Relaxed point defects in ZrMo7N8 (P3m1)

Each is one defect in a periodic cell, named by the atoms that it adds and removes. Nearby atoms may have rearranged, and its site needn't be the most stable one. Unless it was free, the lattice is the bulk crystal's, which may come from another functional.

One N vacancy (Mo42N47Zr6), relaxed in r2SCAN:
95
Lattice="-8.6988 -5.0222 0 8.6988 -5.0222 0 0 0 11.3267" pbc="T T T"
Mo -1.327 -7.461 0.014
Mo 1.343 -7.472 0.012
Mo 4.461 -7.466 0.016
Mo -5.802 -5.153 0.016
Mo -0.001 -5.165 0.014
Mo 5.804 -5.146 0.02
Mo 1.56 -2.454 0.02
Mo -1.572 -2.435 0.002
Mo 4.223 -2.443 0.002
N -1.489 -9.152 1.392
N -2.909 -6.707 1.409
N 2.902 -6.721 1.444
N -7.227 -4.175 1.444
N -4.406 -4.152 1.372
N -1.445 -4.172 1.409
N 1.382 -4.179 1.392
N 4.368 -4.172 1.43
N -0.002 -1.696 1.43
N 0.001 -6.697 1.567
N -2.889 -1.676 1.553
N 2.906 -1.682 1.553
Mo -1.571 -7.597 2.834
Mo 1.602 -7.621 2.845
Mo -3.005 -4.961 2.762
Mo 2.788 -4.956 2.827
Mo 8.585 -4.959 2.827
Mo -0.005 -4.885 2.834
Mo 5.844 -4.888 2.848
Mo -1.309 -2.583 2.835
Mo 1.356 -2.617 2.848
Mo 4.482 -2.597 2.835
Mo -5.747 -4.892 2.851
Mo -4.436 -2.622 2.851
N -7.225 -5.868 4.147
N 4.368 -5.876 4.147
N -0.032 -8.325 4.182
N -4.339 -5.882 4.174
N 1.394 -5.854 4.182
N -2.875 -3.346 4.174
N 2.906 -3.302 4.187
N -1.487 -0.866 4.187
N -2.889 -8.35 4.392
N -5.785 -3.356 4.395
N -0.012 -3.367 4.392
Zr -2.844 -5.054 5.63
Mo -1.305 -7.592 5.711
Mo -4.482 -7.448 5.666
Mo 1.291 -7.442 5.662
Mo -5.755 -5.143 5.669
Mo 0.123 -5.118 5.711
Mo 5.826 -5.105 5.683
Zr 2.928 -5.013 5.652
Mo -4.223 -2.489 5.669
Mo 1.535 -2.493 5.683
Mo -1.59 -2.439 5.666
Zr 0.006 -0.029 5.652
N 1.482 -9.174 7.043
N 2.886 -6.741 7.043
N -2.913 -6.752 7.056
N -4.338 -4.192 7.085
N -1.409 -4.146 7.056
N 4.372 -4.139 7.069
N -0.029 -1.717 7.069
N -5.82 -6.681 7.21
N -0.019 -6.685 7.207
N 5.776 -6.686 7.21
N 1.443 -4.168 7.161
N 7.23 -4.188 7.161
Mo -4.22 -7.602 8.51
Mo -1.61 -7.554 8.52
Mo 1.579 -7.608 8.504
Mo 4.204 -7.559 8.497
Mo -8.58 -5.078 8.488
Mo -2.782 -5.09 8.473
Mo 3.007 -5.098 8.488
Mo -5.849 -4.883 8.497
Mo -0.062 -4.873 8.52
Mo 5.735 -4.884 8.515
Mo -1.326 -2.589 8.51
Mo 1.297 -2.524 8.515
N -0.006 -8.348 9.826
N -4.375 -5.862 9.809
N 1.427 -5.865 9.826
N 7.235 -5.858 9.82
N -2.91 -3.325 9.809
N 2.892 -3.336 9.82
N -7.193 -5.88 9.875
N -1.41 -5.882 9.871
N 4.396 -5.897 9.875
N -2.911 -8.363 10.069
N 2.894 -8.367 10.06
N -0.012 -3.342 10.069
Zr -2.913 -5.015 11.291
Zr 2.9 -5.023 11.32
Zr 0.001 0 11.32
